Relaxed structures from a DFT study of Er on C's site in SiC (P63mc)

They can include metastable forms and reference structures, such as a clean host or a free molecule. Learned potentials proposed many of the starting structures, and made any amorphous part.

A periodic cell (C47ErSi48, charge +1), relaxed in r2SCAN:
96
Lattice="0 0 10.0772 9.2335 5.3309 0 0 10.6619 0" pbc="T T T"
Si 0.015 5.335 0.002
Si 6.172 5.34 0.002
Si 1.551 7.989 0.019
Si 3.089 10.672 0.002
Si 6.155 10.676 0.019
C 1.774 2.801 1.708
C 0.024 5.338 1.887
C 3.12 5.363 1.88
C 6.189 5.351 1.923
C 1.552 8 1.902
C 4.583 8.039 1.881
C 7.735 8.032 1.87
C 0.051 10.679 1.87
C 3.096 10.679 1.886
C 6.166 10.671 1.902
C 4.666 13.347 1.88
C 7.715 13.278 1.881
Si 0.319 1.961 2.173
Si 4.629 4.45 2.53
Si 1.583 4.492 2.503
Si 0.028 7.099 2.534
Si 3.077 7.115 2.536
Si 6.074 7.179 2.457
Si 1.579 9.771 2.538
Si 4.623 9.803 2.534
Si 7.713 9.81 2.538
Si 6.162 12.436 2.536
Si 3.143 12.452 2.503
Si 7.714 14.999 2.458
Er 8.092 6.45 3.765
C 3.023 1.763 4.382
C 1.5 4.401 4.382
C 4.59 4.428 4.416
C 0.004 7.105 4.423
C 3.077 7.063 4.423
C 1.637 9.661 4.429
C 4.617 9.779 4.423
C 7.647 9.914 4.428
C 6.118 12.462 4.422
C 6.091 7.156 4.472
C 7.703 15.027 4.471
Si 1.292 2.523 4.9
Si 4.564 2.656 5.032
Si 0.01 5.341 5.037
Si 3.042 5.29 5.032
Si 3.092 10.665 5.037
Si 6.078 5.286 5.111
Si 1.562 7.93 5.058
Si 4.568 8.014 5.077
Si 6.11 10.715 5.058
Si 7.685 13.278 5.076
Si 7.588 8.287 5.262
Si 0.199 10.426 5.261
C 1.483 2.633 6.876
C 4.605 2.659 6.91
C 3.066 5.324 6.91
C 1.532 7.976 6.944
C 3.072 10.661 6.928
C 6.135 10.666 6.944
C 9.23 10.657 6.927
C 6.144 5.324 6.962
C 4.591 7.999 6.958
C 7.684 13.304 6.957
C 7.643 8.034 7.066
C 0.007 10.598 7.066
Si 3.059 3.543 7.488
Si 0.006 3.559 7.57
Si 1.538 6.204 7.565
Si 4.596 6.218 7.571
Si 7.69 6.216 7.584
Si 3.057 8.887 7.572
Si 6.103 8.91 7.62
Si 7.687 11.531 7.572
Si 1.547 11.552 7.57
Si 4.603 11.557 7.565
Si 6.145 14.199 7.571
Si 9.23 14.158 7.619
C 3.132 3.585 9.37
C 1.564 0.904 9.451
C 0.027 3.567 9.451
C 1.554 6.219 9.459
C 4.632 6.236 9.465
C 7.709 6.228 9.472
C 0.011 8.86 9.493
C 3.07 8.897 9.46
C 6.139 8.906 9.493
C 7.701 11.537 9.46
C 4.624 11.563 9.459
C 6.178 14.22 9.465
Si 1.62 2.712 9.958
Si 4.633 2.679 10.063
Si 3.098 5.338 10.063
Si 4.602 8.016 10.074
Si 7.703 8.019 10.056
Si 0.024 10.658 10.056
Si 7.704 13.305 10.073

A periodic cell (C47ErSi48, charge +3), relaxed in r2SCAN:
96
Lattice="0 0 10.0772 9.2335 5.3309 0 0 10.6619 0" pbc="T T T"
Si 6.16 5.331 0.005
Si 4.625 8.002 0.002
Si 7.706 13.329 0.001
C 1.638 2.72 1.808
C 3.118 5.35 1.848
C 4.656 13.349 1.848
C 0.023 5.344 1.864
C 6.189 5.348 1.899
C 1.571 7.998 1.875
C 4.651 8.011 1.887
C 7.745 8.022 1.914
C 0.05 10.689 1.914
C 3.103 10.671 1.864
C 6.176 10.685 1.876
C 7.727 13.346 1.887
Si 0.144 1.858 2.397
Si 1.581 4.488 2.458
Si 4.639 4.453 2.485
Si 0.029 7.116 2.492
Si 3.113 7.113 2.486
Si 6.187 7.127 2.501
Si 1.583 9.767 2.492
Si 4.641 9.791 2.492
Si 7.713 9.811 2.493
Si 3.14 12.449 2.458
Si 6.18 12.463 2.486
Si 7.73 15.119 2.501
C 4.623 4.443 4.383
C 7.698 4.446 4.423
C 1.569 4.497 4.354
C 0.02 7.103 4.394
C 3.12 7.078 4.382
C 6.159 7.104 4.424
C 1.649 9.698 4.38
C 4.627 9.791 4.394
C 7.688 9.897 4.381
C 3.142 12.434 4.354
C 6.153 12.486 4.382
Si 1.701 2.756 4.896
Si 4.64 2.687 5.018
Si 0.025 5.341 5.031
Si 3.111 5.336 5.018
Si 1.613 7.899 5.026
Si 4.566 8.013 5.048
Si 3.102 10.675 5.032
Si 6.111 10.773 5.025
Si 7.689 13.273 5.047
Si 6.106 5.299 5.064
Er 8.567 6.727 5.052
Si 6.977 8.522 5.303
Si 0.103 9.785 5.299
C 1.478 2.628 6.803
C 4.61 2.661 6.893
C 3.073 5.323 6.893
C 6.138 5.318 6.93
C 1.549 7.976 6.92
C 4.59 7.988 6.933
C 3.075 10.658 6.907
C 6.145 10.677 6.92
C 9.23 10.658 6.907
C 7.676 13.306 6.933
C 7.648 7.994 6.961
C 9.21 15.952 6.96
Si 3.08 3.553 7.499
Si 9.229 8.901 7.534
Si 1.553 11.535 7.534
Si 1.544 6.2 7.553
Si 4.598 6.215 7.563
Si 7.635 6.182 7.628
Si 3.07 8.883 7.564
Si 6.094 8.907 7.614
Si 7.691 11.541 7.564
Si 4.605 11.561 7.553
Si 9.224 14.148 7.613
Si 6.145 14.198 7.563
C 1.552 0.9 9.421
C 0.018 3.556 9.421
C 3.093 3.56 9.388
C 1.552 6.221 9.434
C 4.634 6.228 9.445
C 3.09 8.89 9.447
C 4.627 11.557 9.434
C 7.707 11.554 9.447
C 6.174 14.223 9.445
C 7.71 6.226 9.478
C 0.018 8.881 9.476
C 6.164 8.899 9.477
Si 1.574 2.684 10.013
Si 3.092 5.335 10.041
Si 4.63 13.334 10.041
Si 0.014 5.34 10.054
Si 1.562 7.99 10.073
Si 7.72 8.013 10.072
Si 0.029 10.671 10.071
Si 3.095 10.666 10.054
Si 6.164 10.682 10.074

A periodic cell (C47ErSi48, atomic moments summing to 0.6 μB), relaxed in r2SCAN:
96
Lattice="0 0 10.0772 9.2335 5.3309 0 0 10.6619 0" pbc="T T T"
Si 4.624 2.68 0.004
Si 0.008 5.343 0.003
Si 3.084 5.342 0.004
Si 1.547 8.004 0.006
Si 4.622 8.011 0.01
Si 6.157 10.676 0.014
Si 7.704 13.327 -0.001
Si 0.045 1.839 1.584
C 1.639 2.72 1.859
C 4.636 2.677 1.892
C 0.007 5.327 1.889
C 3.086 5.349 1.892
C 6.151 5.334 1.887
C 1.548 7.997 1.893
C 4.617 8.009 1.898
C 7.653 8.033 1.896
C 3.086 10.674 1.886
C 6.156 10.675 1.898
C 7.704 13.304 1.885
C 9.229 15.958 1.863
Si 4.611 4.45 2.522
Si 1.552 4.458 2.531
Si 0.013 7.099 2.517
Si 3.087 7.115 2.53
Si 6.145 7.116 2.519
Si 1.561 9.768 2.499
Si 4.623 9.785 2.527
Si 7.692 9.8 2.534
Si 6.156 12.443 2.534
Si 3.105 12.452 2.534
Si 7.661 15.056 2.48
Er 8.886 6.455 3.957
C 1.553 4.474 4.416
C 4.619 4.465 4.412
C 0.022 7.095 4.396
C 3.1 7.122 4.421
C 6.198 7.118 4.426
C 1.565 9.804 4.389
C 4.621 9.786 4.417
C 7.662 9.906 4.421
C 3.127 12.457 4.418
C 6.155 12.47 4.423
C 7.657 15.069 4.407
Si 4.633 2.694 5.046
Si 3.086 5.347 5.044
Si 0.021 5.35 5.041
Si 3.093 10.697 5.042
Si 1.539 2.687 5.064
Si 6.14 5.333 5.062
Si 1.551 7.973 5.06
Si 4.631 8.015 5.052
Si 6.123 10.723 5.053
Si 7.716 13.284 5.076
Si 7.588 8.242 5.184
Si 0.015 9.815 5.418
C 4.623 2.681 6.928
C 0.006 5.348 6.924
C 3.088 5.34 6.925
C 6.154 5.334 6.928
C 4.627 8.007 6.933
C 3.085 10.667 6.917
C 6.144 10.677 6.937
C 1.558 2.691 6.96
C 9.225 5.352 7.028
C 1.574 7.984 6.959
C 7.669 8.045 7.017
C 7.671 13.302 6.971
Si 1.564 0.909 7.546
Si 0.019 3.58 7.565
Si 3.098 3.574 7.558
Si 1.556 6.214 7.573
Si 4.615 6.234 7.564
Si 7.671 6.242 7.561
Si 0.002 8.835 7.605
Si 3.091 8.892 7.571
Si 6.127 8.918 7.599
Si 7.689 11.54 7.579
Si 4.615 11.571 7.566
Si 6.155 14.214 7.575
C 0.015 3.601 9.433
C 3.112 3.581 9.438
C 7.654 6.221 9.423
C 1.591 11.547 9.414
C 6.167 3.561 9.465
C 1.548 6.227 9.465
C 4.617 6.238 9.458
C 0.009 8.879 9.473
C 3.087 8.894 9.465
C 6.141 8.913 9.469
C 4.628 11.569 9.46
C 7.699 11.551 9.468
Si 0.004 0.046 10.023
Si 1.569 2.682 10.021
Si 7.703 8.008 10.041
Si 6.147 5.338 10.069
Si 3.095 10.673 10.07

A periodic cell (C47ErSi48, charge +2, atomic moments summing to 0.7 μB), relaxed in r2SCAN:
96
Lattice="0 0 10.0772 9.2335 5.3309 0 0 10.6619 0" pbc="T T T"
Si 6.164 5.333 0.002
C 1.6 2.698 1.828
C 4.646 2.683 1.858
C 0.02 5.336 1.866
C 3.11 5.344 1.858
C 6.185 5.345 1.896
C 1.567 7.992 1.873
C 4.638 8.011 1.883
C 7.713 8.028 1.863
C 0.04 10.658 1.863
C 3.095 10.673 1.866
C 6.168 10.684 1.874
C 7.72 13.335 1.882
Si 0.073 1.816 2.435
Si 1.572 4.464 2.475
Si 4.637 4.452 2.492
Si 0.025 7.108 2.49
Si 3.107 7.108 2.489
Si 6.186 7.133 2.487
Si 1.568 9.768 2.478
Si 4.631 9.792 2.49
Si 7.706 9.796 2.478
Si 3.115 12.453 2.475
Si 6.172 12.46 2.489
Si 7.734 15.115 2.487
C 4.635 4.45 4.388
C 1.579 4.497 4.369
C 0.025 7.099 4.391
C 3.125 7.081 4.385
C 6.166 7.112 4.41
C 1.651 9.701 4.371
C 4.625 9.797 4.391
C 7.691 9.898 4.372
C 3.145 12.444 4.369
C 6.158 12.489 4.385
C 7.707 15.108 4.41
Si 1.672 2.741 4.944
Si 4.639 2.691 5.022
Si 0.033 5.335 5.027
Si 3.115 5.334 5.021
Er 8.637 6.763 5.044
Si 1.615 7.904 5.021
Si 4.574 8.019 5.042
Si 3.1 10.685 5.028
Si 6.116 10.772 5.021
Si 7.697 13.277 5.042
Si 6.132 5.314 5.053
Si 6.987 8.52 5.291
Si 0.105 9.793 5.288
C 1.523 2.654 6.869
C 4.617 2.669 6.901
C 0.001 5.328 6.906
C 3.084 5.326 6.901
C 6.144 5.322 6.925
C 1.557 7.973 6.917
C 4.593 7.993 6.928
C 3.077 10.661 6.906
C 6.145 10.685 6.917
C 7.682 13.306 6.928
C 7.654 8.005 6.961
C 9.222 15.951 6.96
Si 0.012 3.57 7.545
Si 3.085 3.556 7.528
Si 1.56 11.549 7.545
Si 1.552 6.198 7.553
Si 4.606 6.219 7.561
Si 7.644 6.188 7.616
Si 3.072 8.886 7.561
Si 6.098 8.913 7.603
Si 7.695 11.541 7.561
Si 4.606 11.568 7.553
Si 9.231 14.149 7.601
Si 6.152 14.203 7.561
C 1.549 0.897 9.426
C 0.014 3.555 9.426
C 3.099 3.563 9.413
C 1.554 6.216 9.436
C 4.635 6.229 9.446
C 3.084 8.892 9.445
C 7.706 11.549 9.445
C 4.624 11.561 9.436
C 6.175 14.222 9.446
C 7.71 6.225 9.465
C 0.017 8.867 9.46
C 6.151 8.905 9.46
Si 1.567 2.679 10.036
Si 4.629 2.675 10.053
Si 0.015 5.334 10.057
Si 3.095 5.332 10.053
Si 1.558 7.986 10.07
Si 4.621 8.005 10.075
Si 7.705 8.017 10.06
Si 0.026 10.656 10.06
Si 3.09 10.67 10.057
Si 6.159 10.68 10.071
Si 7.706 13.324 10.074

A periodic cell (C47ErSi48, charge +5), relaxed in r2SCAN:
96
Lattice="0 0 10.0772 9.2335 5.3309 0 0 10.6619 0" pbc="T T T"
Si 0.003 5.35 0.033
Si 6.137 5.32 0.012
Si 3.095 5.354 0.021
Si 1.553 7.967 0.024
Si 4.581 8.004 0.012
Si 3.095 10.656 0.031
Si 6.137 10.687 0.026
Si 4.643 13.33 0.021
Si 7.68 13.288 0.009
Si 0.09 1.833 1.294
C 1.582 2.69 1.849
C 7.691 7.994 1.816
C 9.232 15.978 1.798
C 4.616 2.665 1.906
C 0.003 5.329 1.91
C 3.079 5.331 1.905
C 6.154 5.328 1.915
C 1.532 7.993 1.907
C 4.591 8.014 1.899
C 3.078 10.665 1.91
C 6.151 10.653 1.908
C 7.694 13.287 1.895
Si 7.663 15.026 2.447
Si 4.6 4.433 2.541
Si 1.535 4.453 2.532
Si 0.006 7.096 2.537
Si 3.068 7.1 2.531
Si 6.086 7.118 2.46
Si 1.559 9.764 2.497
Si 4.611 9.784 2.539
Si 7.7 9.794 2.509
Si 3.081 12.432 2.531
Si 6.139 12.428 2.532
Er 8.585 6.686 3.606
C 3.053 1.786 4.423
C 1.537 4.444 4.423
C 4.631 4.456 4.427
C 7.745 4.482 4.423
C 0.01 7.11 4.429
C 3.105 7.102 4.417
C 6.243 7.136 4.428
C 1.569 9.777 4.414
C 4.617 9.788 4.43
C 7.702 9.826 4.422
C 6.144 12.461 4.417
Si 1.529 2.688 5.117
Si 4.601 2.685 5.06
Si 0.028 5.346 5.072
Si 3.088 5.325 5.059
Si 6.142 5.327 5.091
Si 1.57 7.933 5.06
Si 4.592 8.027 5.063
Si 3.096 10.688 5.072
Si 6.115 10.716 5.063
Si 7.691 13.275 5.062
Si 7.441 8.289 5.322
Si 0.091 10.192 5.343
C 4.622 2.668 6.933
C 3.083 5.34 6.933
C 1.542 7.988 6.937
C 4.611 8 6.938
C 6.146 10.671 6.939
C 7.69 13.319 6.937
C 1.543 2.673 6.987
C 0.002 5.329 6.958
C 6.157 5.333 6.953
C 3.074 10.667 6.956
C 7.675 8.021 7.069
C 0.005 10.638 7.061
Si 3.115 3.578 7.55
Si 1.563 0.906 7.586
Si 0.024 3.57 7.596
Si 1.551 6.207 7.582
Si 4.609 6.227 7.579
Si 7.669 6.21 7.583
Si 0 8.791 7.617
Si 3.068 8.889 7.579
Si 6.082 8.931 7.612
Si 7.689 11.536 7.58
Si 4.612 11.568 7.582
Si 6.154 14.207 7.578
C 3.162 3.603 9.43
C 1.534 0.906 9.5
C 0.013 3.542 9.506
C 1.548 6.206 9.472
C 4.626 6.238 9.472
C 7.694 6.218 9.473
C 0.001 8.804 9.466
C 3.058 8.89 9.469
C 6.089 8.925 9.468
C 7.689 11.529 9.468
C 4.609 11.565 9.472
C 6.175 14.214 9.471
Si 1.68 2.747 9.969
Si 7.594 8.043 9.964
Si 9.224 15.882 9.958

A periodic cell (C47ErSi48, charge +4, atomic moments summing to 0.7 μB), relaxed in r2SCAN:
96
Lattice="0 0 10.0772 9.2335 5.3309 0 0 10.6619 0" pbc="T T T"
Si 0.001 5.347 0.03
Si 6.133 5.318 0.015
Si 3.094 5.352 0.02
Si 1.551 7.965 0.025
Si 4.582 8.001 0.017
Si 3.092 10.655 0.027
Si 6.135 10.686 0.026
Si 4.642 13.33 0.02
Si 7.68 13.291 0.015
Si 0.073 1.824 1.309
C 7.686 7.993 1.813
C 9.23 15.975 1.794
C 1.571 2.684 1.863
C 4.615 2.664 1.904
C -0.001 5.329 1.909
C 3.077 5.331 1.903
C 6.144 5.323 1.906
C 1.534 7.992 1.909
C 4.6 8.008 1.901
C 3.077 10.662 1.908
C 6.151 10.655 1.909
C 7.694 13.299 1.898
Si 4.601 4.434 2.539
Si 1.535 4.458 2.537
Si 0.002 7.1 2.538
Si 3.073 7.102 2.534
Si 6.107 7.105 2.476
Si 1.554 9.764 2.497
Si 4.612 9.779 2.539
Si 7.697 9.787 2.508
Si 3.086 12.43 2.536
Si 6.144 12.432 2.534
Si 7.663 15.053 2.465
Er 8.765 6.771 3.638
C 3.076 1.788 4.425
C 1.549 4.461 4.425
C 4.63 4.456 4.428
C 7.724 4.475 4.41
C 0.006 7.108 4.429
C 3.103 7.113 4.419
C 6.227 7.123 4.419
C 1.546 9.793 4.418
C 4.614 9.786 4.43
C 7.706 9.795 4.425
C 6.154 12.454 4.419
Si 1.538 2.693 5.1
Si 4.612 2.681 5.056
Si 0.027 5.339 5.067
Si 3.09 5.335 5.056
Si 6.147 5.329 5.077
Si 1.56 7.95 5.055
Si 4.599 8.024 5.058
Si 3.088 10.691 5.067
Si 6.121 10.704 5.059
Si 7.694 13.289 5.055
Si 7.431 8.237 5.324
Si 0.041 10.235 5.342
C 4.621 2.67 6.933
C 3.084 5.338 6.933
C 6.157 5.332 6.948
C 1.542 7.987 6.935
C 4.61 8 6.935
C 6.145 10.671 6.937
C 7.69 13.319 6.935
C 1.546 2.674 6.983
C -0.001 5.327 6.954
C 3.071 10.666 6.952
C 7.665 8.018 7.083
C 9.232 15.958 7.083
Si 1.557 0.905 7.582
Si 0.021 3.565 7.59
Si 3.108 3.574 7.551
Si 1.55 6.206 7.577
Si 4.609 6.226 7.575
Si 7.669 6.208 7.591
Si -0.001 8.794 7.617
Si 3.067 8.887 7.576
Si 6.083 8.929 7.612
Si 7.688 11.539 7.577
Si 4.61 11.568 7.577
Si 6.155 14.207 7.575
C 3.154 3.599 9.436
C 1.536 0.9 9.489
C 0.008 3.545 9.496
C 1.546 6.204 9.47
C 4.624 6.235 9.467
C 7.687 6.215 9.476
C 0 8.797 9.467
C 3.057 8.888 9.468
C 6.083 8.927 9.467
C 7.687 11.529 9.468
C 4.607 11.564 9.47
C 6.173 14.213 9.467
Si 1.665 2.737 9.971
Si 7.589 8.043 9.969
Si 9.223 15.878 9.961

A periodic cell (C47ErSi48, charge +3), relaxed in r2SCAN:
96
Lattice="0 0 10.0772 9.2335 5.3309 0 0 10.6619 0" pbc="T T T"
Si 3.086 5.34 0.016
Si 1.543 7.985 0.006
Si 4.606 7.989 0.014
Si 6.132 10.669 0.015
Si 9.224 10.679 0.004
Si 4.611 13.323 0.016
Si 7.669 13.315 0.007
Er 0.038 0.75 1.21
C 1.545 2.683 1.858
C 3.104 5.329 1.894
C 6.229 5.325 1.891
C 1.528 7.937 1.898
C 4.61 7.984 1.896
C 7.677 8.002 1.86
C 2.963 10.653 1.893
C 6.104 10.651 1.892
C 9.22 10.659 1.878
C 4.601 13.314 1.897
C 7.676 13.263 1.895
Si 3.06 1.776 2.545
Si 4.626 4.422 2.531
Si 1.538 4.473 2.526
Si 3.093 7.079 2.534
Si 6.156 7.102 2.541
Si 4.586 9.752 2.53
Si 7.665 9.798 2.521
Si 6.118 12.41 2.533
Si 9.217 12.397 2.531
Si 7.686 14.959 2.628
Si 1.551 9.614 2.665
Si -0.001 2.485 2.902
C 3.06 1.779 4.431
C 4.614 4.438 4.415
C 1.546 4.459 4.423
C 3.078 7.102 4.417
C 6.156 7.109 4.428
C 4.601 9.77 4.412
C 7.671 9.784 4.419
C 6.138 12.432 4.417
C 9.224 12.431 4.42
C 1.535 9.749 4.506
C 7.683 15.082 4.485
C 9.227 7.144 4.589
Si 4.616 2.666 5.045
Si 3.086 5.336 5.049
Si 6.13 5.329 5.041
Si 4.604 7.996 5.044
Si 3.092 10.662 5.047
Si 6.132 10.666 5.047
Si 9.226 10.66 5.045
Si 7.676 13.286 5.048
Si 1.574 2.71 5.099
Si 1.541 7.949 5.056
Si 7.645 8.037 5.098
Si 9.223 15.982 5.051
C 1.558 2.708 6.95
C 4.612 2.664 6.933
C 3.08 5.329 6.936
C 6.12 5.323 6.919
C 1.555 7.955 6.924
C 4.604 7.996 6.932
C 3.099 10.655 6.92
C 6.136 10.661 6.935
C 9.225 10.659 6.931
C 7.66 13.288 6.919
C 7.66 8.038 6.951
C 9.222 15.983 7.036
Si 1.654 0.96 7.486
Si 7.564 6.29 7.492
Si 9.224 14.037 7.487
Si 3.107 3.576 7.574
Si 1.544 6.187 7.573
Si 4.595 6.226 7.57
Si 3.075 8.875 7.562
Si 6.113 8.907 7.572
Si 9.226 8.901 7.555
Si 7.675 11.519 7.57
Si 4.624 11.558 7.571
Si 6.143 14.206 7.562
Si 9.229 15.928 8.979
C 1.553 0.911 9.367
C 7.675 6.235 9.385
C 9.227 8.903 9.44
C 9.225 14.162 9.409
C 3.099 3.57 9.461
C 1.541 6.215 9.465
C 4.624 6.221 9.465
C 3.066 8.878 9.457
C 6.122 8.898 9.459
C 7.677 11.545 9.461
C 4.595 11.551 9.467
C 6.152 14.21 9.456
Si 1.554 2.735 10.022
Si 7.667 8.063 10.023
Si 6.151 5.311 10.072
Si 3.065 10.642 10.064

A periodic cell (C47ErSi48, charge +2, atomic moments summing to 0.8 μB), relaxed in r2SCAN:
96
Lattice="0 0 10.0772 9.2335 5.3309 0 0 10.6619 0" pbc="T T T"
Si 4.603 2.662 0.02
Si 3.068 5.342 0.023
Si 6.129 5.316 0.01
Si 1.536 7.99 0.013
Si 4.596 7.994 0.02
Si 3.07 10.647 0.009
Si 6.13 10.671 0.023
Si 9.215 10.683 0.009
Si 7.663 13.32 0.015
Er 9.203 6.068 1.273
C 1.54 2.676 1.865
C 4.594 2.663 1.899
C 3.07 5.333 1.898
C 6.151 5.324 1.9
C 1.534 7.952 1.895
C 4.606 7.992 1.899
C 7.657 8.01 1.863
C 3.054 10.656 1.9
C 6.126 10.661 1.897
C 9.217 10.68 1.879
C 7.664 13.284 1.898
Si 3.063 1.769 2.538
Si 4.592 4.434 2.53
Si 1.52 4.473 2.528
Si 3.078 7.09 2.529
Si 6.136 7.098 2.538
Si 4.607 9.766 2.527
Si 7.675 9.806 2.527
Si 6.119 12.422 2.529
Si 9.214 12.43 2.524
Si 1.551 9.682 2.604
Si 7.657 15.013 2.606
Si 9.217 7.867 2.911
C 3.052 1.784 4.429
C 4.598 4.444 4.418
C 1.537 4.466 4.428
C 3.072 7.108 4.416
C 6.147 7.112 4.43
C 4.6 9.776 4.417
C 7.661 9.797 4.429
C 6.127 12.439 4.417
C 9.215 12.444 4.418
C 7.664 4.428 4.486
C 1.533 9.761 4.485
C 9.216 7.148 4.583
Si 4.603 2.671 5.045
Si 6.119 5.33 5.042
Si 9.216 5.322 5.028
Si 1.536 7.97 5.04
Si 4.598 8.003 5.042
Si 3.08 10.664 5.041
Si 9.217 10.673 5.045
Si 7.663 13.301 5.042
Si 1.563 2.711 5.099
Si 3.074 5.343 5.053
Si 7.637 8.043 5.098
Si 6.123 10.675 5.052
C 4.603 2.67 6.935
C 3.069 5.334 6.94
C 6.109 5.328 6.922
C 1.547 7.964 6.915
C 4.596 7.999 6.933
C 3.091 10.659 6.921
C 6.129 10.665 6.939
C 9.215 10.665 6.934
C 7.652 13.294 6.917
C 1.546 2.707 6.955
C 9.215 5.324 7.04
C 7.652 8.038 6.953
Si 1.64 0.955 7.498
Si 7.562 6.286 7.497
Si 9.217 14.049 7.487
Si 6.135 3.549 7.566
Si 3.094 3.579 7.578
Si 1.533 6.197 7.572
Si 4.586 6.231 7.575
Si 3.066 8.881 7.563
Si 6.106 8.909 7.576
Si 9.217 8.905 7.56
Si 7.666 11.528 7.573
Si 4.615 11.562 7.573
Si 9.217 15.925 9.013
C 1.544 0.903 9.388
C 7.657 6.234 9.386
C 9.218 8.903 9.446
C 9.217 14.152 9.402
C 3.086 3.569 9.466
C 6.143 3.553 9.46
C 1.531 6.219 9.461
C 4.607 6.224 9.466
C 3.058 8.884 9.457
C 6.116 8.899 9.463
C 7.67 11.549 9.462
C 4.594 11.555 9.465
Si 1.541 2.722 10.036
Si 7.658 8.056 10.034

A periodic cell (C47ErSi48, charge +1), relaxed in r2SCAN:
96
Lattice="0 0 10.0772 9.2335 5.3309 0 0 10.6619 0" pbc="T T T"
Si 1.526 2.691 0.024
Si 4.603 2.672 0.016
Si 3.075 5.327 0.022
Si 6.13 5.326 0.014
Si 4.632 7.991 0.002
Si 7.691 8.013 0.016
Si 6.15 10.662 0.019
Si 9.219 10.662 0.016
Er 0.511 10.146 1.295
C 1.57 2.745 1.896
C 4.611 2.673 1.894
C 3.068 5.351 1.893
C 6.076 5.351 1.892
C 1.541 7.96 1.853
C 4.642 8 1.867
C 7.675 8.028 1.889
C 3.074 10.695 1.855
C 6.146 10.668 1.892
C 9.223 10.676 1.893
C 7.684 13.329 1.888
Si 0.012 1.815 2.522
Si 3.06 1.804 2.52
Si 4.574 4.449 2.519
Si 1.542 4.479 2.519
Si 3.113 7.115 2.527
Si 6.157 7.117 2.509
Si 4.625 9.762 2.524
Si 7.682 9.787 2.516
Si 6.14 12.438 2.513
Si 9.215 12.438 2.526
Si 7.551 4.455 2.619
Si 2.233 9.382 2.898
C 3.069 1.772 4.418
C 4.597 4.435 4.411
C 1.531 4.453 4.413
C 3.087 7.08 4.429
C 6.154 7.107 4.409
C 4.635 9.781 4.428
C 7.692 9.785 4.407
C 6.147 12.436 4.406
C 9.231 12.448 4.42
C 7.644 4.432 4.504
C 9.228 7.131 4.455
C 1.557 9.756 4.555
Si 1.534 2.684 5.024
Si 4.613 2.666 5.031
Si 3.071 5.315 5.048
Si 6.109 5.334 5.04
Si 9.208 5.346 4.991
Si 4.62 7.994 5.037
Si 7.685 8.017 5.017
Si 6.165 10.669 5.041
Si 9.228 10.661 5.033
Si 7.669 13.312 5.036
Si 1.552 7.946 5.083
Si 3.12 10.68 5.087
C 1.544 2.697 6.913
C 4.612 2.669 6.924
C 3.067 5.323 6.934
C 6.099 5.331 6.915
C 1.553 7.959 6.94
C 4.611 7.999 6.927
C 7.673 8.035 6.903
C 3.11 10.669 6.947
C 6.152 10.671 6.93
C 9.224 10.659 6.926
C 7.666 13.301 6.914
C 9.216 5.339 7.038
Si 1.637 0.961 7.497
Si 7.544 6.303 7.481
Si 9.222 14.092 7.481
Si 3.087 3.565 7.57
Si 6.14 3.555 7.558
Si 1.534 6.183 7.567
Si 4.58 6.226 7.57
Si 3.086 8.881 7.555
Si 6.137 8.908 7.563
Si 9.225 8.891 7.56
Si 7.686 11.533 7.568
Si 4.641 11.568 7.574
Si 9.167 5.369 9.024
C 1.542 0.907 9.401
C 7.628 6.252 9.394
C 3.086 8.88 9.44
C 6.156 8.896 9.449
C 9.223 14.181 9.357
C 3.073 3.555 9.457
C 6.146 3.56 9.45
C 1.531 6.194 9.452
C 4.602 6.22 9.454
C 9.226 8.887 9.453
C 4.619 11.563 9.46
C 7.688 11.552 9.457
Si 1.576 7.949 10.025
Si 3.096 10.655 10.049
Si 7.661 13.322 10.074

A periodic cell (C47ErSi48, charge +1), relaxed in r2SCAN:
96
Lattice="0 0 10.0772 9.2335 5.3309 0 0 10.6619 0" pbc="T T T"
Si 1.505 2.693 0.019
Si 4.581 2.687 0.022
Si 3.054 5.337 0.025
Si 6.114 5.335 0.023
Si 4.605 8.005 0.016
Si 7.675 8.021 0.024
Si 6.13 10.672 0.024
Si 9.196 10.675 0.023
Er 0.415 10.254 1.153
C 1.547 2.734 1.899
C 4.587 2.687 1.9
C 3.038 5.356 1.895
C 6.055 5.37 1.901
C 1.529 8.011 1.898
C 4.584 8.032 1.895
C 7.642 8.05 1.897
C 3.039 10.675 1.903
C 6.124 10.694 1.898
C 9.203 10.689 1.901
C 7.671 13.342 1.889
Si 3.044 1.811 2.533
Si 1.514 4.474 2.519
Si 4.557 4.465 2.522
Si 3.071 7.11 2.513
Si 6.121 7.139 2.519
Si 9.209 7.138 2.522
Si 4.609 9.8 2.514
Si 7.658 9.806 2.521
Si 6.128 12.465 2.514
Si 9.199 12.457 2.536
Si 7.567 4.482 2.607
Si 1.836 9.61 2.91
C 3.051 1.781 4.429
C 4.581 4.448 4.415
C 1.513 4.464 4.412
C 3.067 7.105 4.413
C 6.132 7.122 4.416
C 4.606 9.787 4.415
C 7.672 9.799 4.413
C 6.126 12.449 4.406
C 9.215 12.461 4.431
C 7.64 4.447 4.5
C 9.21 7.138 4.454
C 1.575 9.749 4.68
Si 1.514 2.696 5.027
Si 4.594 2.678 5.038
Si 3.053 5.334 5.042
Si 6.1 5.345 5.039
Si 9.201 5.354 5.008
Si 4.598 8.008 5.038
Si 7.668 8.027 5.021
Si 6.139 10.68 5.039
Si 9.211 10.672 5.04
Si 7.65 13.325 5.034
Si 1.544 7.941 5.104
Si 3.121 10.69 5.11
C 1.526 2.717 6.91
C 4.595 2.681 6.932
C 3.05 5.34 6.934
C 6.078 5.341 6.916
C 4.59 8.011 6.929
C 7.651 8.051 6.907
C 6.128 10.679 6.932
C 9.205 10.67 6.934
C 7.639 13.306 6.908
C 9.197 5.351 7.028
C 1.541 7.956 6.954
C 3.105 10.681 6.964
Si 1.636 0.985 7.495
Si 7.514 6.322 7.482
Si 9.201 14.078 7.472
Si 3.069 3.58 7.572
Si 6.122 3.567 7.564
Si 1.516 6.19 7.586
Si 4.562 6.24 7.578
Si 3.067 8.89 7.57
Si 6.113 8.918 7.572
Si 9.206 8.902 7.566
Si 7.663 11.541 7.571
Si 4.625 11.583 7.592
Si 9.148 5.369 8.95
C 9.206 14.168 9.329
C 1.532 0.919 9.378
C 7.614 6.26 9.396
C 3.05 3.567 9.46
C 6.126 3.568 9.457
C 1.511 6.21 9.472
C 4.584 6.232 9.466
C 3.065 8.887 9.454
C 6.132 8.902 9.461
C 9.207 8.899 9.46
C 4.596 11.573 9.48
C 7.663 11.562 9.461
Si 1.548 7.973 10.055
Si 3.071 10.658 10.07
Si 7.648 13.334 10.073
